Relaxed structures from a DFT study of the aqueous cleavage of the Si-N bond of Si(OH)3-NHSi(CH3)3 (a cluster model of SiCN) by acid hydrolysis with H3O⁺; 3 further explicit waters

They can include metastable forms and fragments. Learned potentials proposed many of the starting structures.

The reactants' complex (3 C, 22 H, 1 N, 7 O and 2 Si atoms, charge +1, singlet), relaxed in B3LYP-D4 in a continuum of water:
35
pbc="F F F"
C 0.446 -1.58 2.622
Si 0.155 -1.524 0.793
C -0.95 -2.889 0.194
C 1.703 -1.353 -0.214
N -0.855 0.016 0.489
Si -0.18 1.707 0.631
O 0.471 1.901 2.091
O -1.456 2.694 0.533
O 0.942 1.851 -0.522
O 3.011 1.245 2.542
O -1.801 0.033 -2.203
O -3.09 2.358 -1.534
O 0.65 0.921 -3.04
H 0.939 -2.531 2.883
H -0.506 -1.526 3.174
H 1.093 -0.755 2.956
H -1.167 -2.782 -0.881
H -0.459 -3.863 0.35
H -1.905 -2.896 0.744
H 2.266 -2.299 -0.159
H 2.351 -0.548 0.162
H 1.471 -1.154 -1.271
H -1.681 -0.041 1.104
H 1.419 1.642 2.262
H -2.08 2.627 -0.247
H 0.824 1.536 -1.455
H -2.984 3.022 -2.233
H 3.067 0.537 3.204
H 3.384 0.852 1.736
H -0.956 0.252 -2.662
H -2.164 -0.746 -2.65
H -1.258 -0.071 -0.477
H -2.723 1.522 -1.91
H 1.332 0.264 -3.257
H 0.689 1.578 -3.754

The products' complex (3 C, 22 H, 1 N, 7 O and 2 Si atoms, charge +1, singlet), relaxed in B3LYP-D4 in a continuum of water:
35
pbc="F F F"
C 0.458 -0.831 1.593
Si -1.31 -1.226 1.196
C -2.529 0.02 1.826
C -1.78 -2.983 1.56
N -1.407 -1.09 -0.65
Si 1.331 1.132 -2.133
O -0.137 1.337 -1.428
O 1.11 1.006 -3.753
O 2.061 -0.242 -1.647
O 2.575 3.085 0.82
O 2.326 2.384 -1.82
O 0.742 -2.641 -1.777
O -0.19 2.831 0.777
H 1.141 -1.541 1.102
H 0.721 0.188 1.27
H 0.618 -0.899 2.682
H -2.531 0.021 2.929
H -2.271 1.035 1.484
H -3.549 -0.218 1.483
H -2.8 -3.202 1.205
H -1.082 -3.686 1.079
H -1.751 -3.162 2.648
H -1.089 -0.153 -0.98
H -0.195 1.908 -0.608
H 0.576 1.681 -4.199
H 1.589 -1.107 -1.711
H 3.002 3.936 1.009
H -0.775 -1.774 -1.113
H -2.353 -1.246 -1.016
H 2.477 2.647 -0.88
H 3.033 2.439 1.381
H 0.707 -3.039 -2.662
H 1.121 -3.326 -1.204
H 0.767 3.023 0.9
H -0.608 3.694 0.637

An intermediate (3 C, 22 H, 1 N, 7 O and 2 Si atoms, charge +1, singlet), relaxed in B3LYP-D4 in a continuum of water:
35
pbc="F F F"
C -2.576 1.656 1.226
Si -2.21 1.268 -0.554
C -2.48 -0.517 -0.986
C -3.146 2.393 -1.705
N -0.44 1.716 -0.827
Si 1 0.496 -0.533
O 2.074 1.761 -0.546
O 0.345 0.023 0.896
O 0.63 -0.274 -1.953
O 1.771 -3.291 -0.076
O 3.674 -0.473 2.013
O 2.507 -0.722 -0.326
O 1.445 -2.032 2.387
H -3.657 1.541 1.41
H -2.302 2.697 1.466
H -2.036 0.986 1.91
H -2.239 -0.719 -2.041
H -3.546 -0.755 -0.829
H -1.881 -1.189 -0.353
H -2.953 3.453 -1.471
H -4.23 2.215 -1.611
H -2.862 2.213 -2.755
H -0.25 2.545 -0.25
H 3.018 1.549 -0.526
H 0.753 -0.693 1.434
H 1.233 -0.962 -2.266
H 0.97 -3.547 -0.562
H 2.423 -3.982 -0.273
H -0.339 2.06 -1.79
H 4.526 -0.923 2.123
H 3.003 -1.074 2.41
H 3.053 -0.587 0.512
H 2.268 -1.691 -0.32
H 1.514 -2.695 1.667
H 0.939 -2.45 3.1

An intermediate (3 C, 22 H, 1 N, 7 O and 2 Si atoms, charge +1, singlet), relaxed in B3LYP-D4 in a continuum of water:
35
pbc="F F F"
C 2.319 -2.297 -2.232
Si 0.997 -1.112 -1.665
C -0.374 -2.019 -0.795
C 0.395 -0.059 -3.074
N 1.841 0.001 -0.475
Si 0.895 0.966 0.98
O -0.243 1.353 -0.158
O 2.306 1.85 1.14
O 0.754 -0.455 1.875
O -1.842 -1.193 2.473
O -2.363 1.331 2.566
O -2.93 2.341 0.213
O 0.035 1.87 2.255
H 2.73 -2.87 -1.385
H 1.902 -3.014 -2.958
H 3.15 -1.762 -2.721
H -1.145 -1.332 -0.417
H 0.006 -2.618 0.047
H -0.847 -2.71 -1.513
H 0.032 -0.711 -3.886
H 1.213 0.559 -3.48
H -0.426 0.605 -2.771
H 2.636 -0.496 -0.054
H -1.057 1.825 0.097
H 2.267 2.568 1.788
H 1.229 -1.245 1.581
H -0.89 -1.03 2.261
H 2.294 0.742 -1.023
H -2.195 -1.658 1.698
H -2.757 1.666 1.704
H -2.327 0.311 2.519
H -3.521 1.888 -0.411
H -3.216 3.269 0.212
H 0.457 1.833 3.127
H -1.327 1.605 2.483
